Relaxed crystal structures

PbSe (Fm-3m), no spin, relaxed in rev-vdW-DF2:
{"group": "Fm-3m", "cell": {"a": 6.172}, "sites": [["Pb", "4a", 0, 0, 0], ["Se", "4b", 0.5, 0.5, 0.5]]}
